Relaxed point defects in SnCd14Te16 (I-42m)

Each is one defect in a periodic cell, named by the atoms that it adds and removes. Nearby atoms may have rearranged, and its site needn't be the most stable one. Unless it was free, the lattice is the bulk crystal's, which may come from another functional.

One interstitial Cu atom (Cd28CuSn2Te32), relaxed in r2SCAN+rVV10 with the lattice free:
63
Lattice="0 0 12.8305 -13.0098 0.0049 0 -13.005 -13.0049 12.8305" pbc="T T T"
Te -1.588 -1.589 1.577
Te -11.288 -1.689 4.73
Te -4.825 -1.553 4.696
Te -8.374 -4.603 4.998
Cd -10.015 -6.526 6.476
Cd -15.971 -6.447 6.476
Cd -13.039 -3.266 6.454
Cd -6.451 -2.963 6.476
Cd -3.27 -0.03 6.454
Te -4.876 -4.877 7.932
Te -1.457 -1.458 8.017
Te -14.558 -8.164 8.143
Te -11.428 -4.809 8.143
Te -8.168 -1.549 8.143
Cd -3.09 -3.091 9.571
Cd -12.993 -6.487 9.778
Cd -16.299 -9.683 9.873
Cd -9.687 -3.29 9.873
Te -18.101 -7.881 10.91
Te -7.885 -5.092 10.91
Te -11.504 -1.473 11.022
Te -21.134 -11.246 11.276
Te -11.25 -8.125 11.276
Te -14.736 -4.849 11.276
Te -4.853 -1.727 11.276
Cd -13.079 -9.759 12.671
Cd -12.907 -3.215 12.671
Cd -9.763 -0.07 12.671
Cd -19.532 -9.368 12.772
Cd -9.372 -6.523 12.772
Cd -16.615 -6.45 12.772
Cd -6.454 -3.606 12.772
Te -17.966 -11.33 14.216
Te -14.652 -8.016 14.216
Te -11.334 -4.957 14.216
Te -8.02 -1.643 14.216
Te -11.388 -11.389 14.408
Te -7.876 -7.877 14.705
Te -5.1 -5.101 14.705
Cd -16.265 -9.717 15.665
Cd -9.721 -3.256 15.665
Cd -19.496 -12.989 15.901
Cd -9.624 -9.625 15.895
Cd -12.993 -6.487 15.901
Cd -3.353 -3.354 15.895
Sn -12.991 -12.992 16.078
Te -21.161 -11.42 17.527
Te -11.424 -8.152 17.527
Te -14.562 -4.821 17.526
Te -14.698 -11.284 17.561
Te -17.612 -8.37 17.829
Sn -6.488 -6.489 18.956
Cd -22.716 -12.944 19.284
Cd -19.535 -10.011 19.307
Cd -12.947 -9.707 19.284
Te -11.519 -11.52 20.848
Te -8.101 -8.102 20.763
Te -17.818 -11.424 20.974
Cu -12.991 -12.992 22.365
Cd -9.886 -9.887 22.401
Cd -19.496 -12.989 22.608
Te -14.482 -11.5 23.852
Cd -16.224 -12.903 25.501
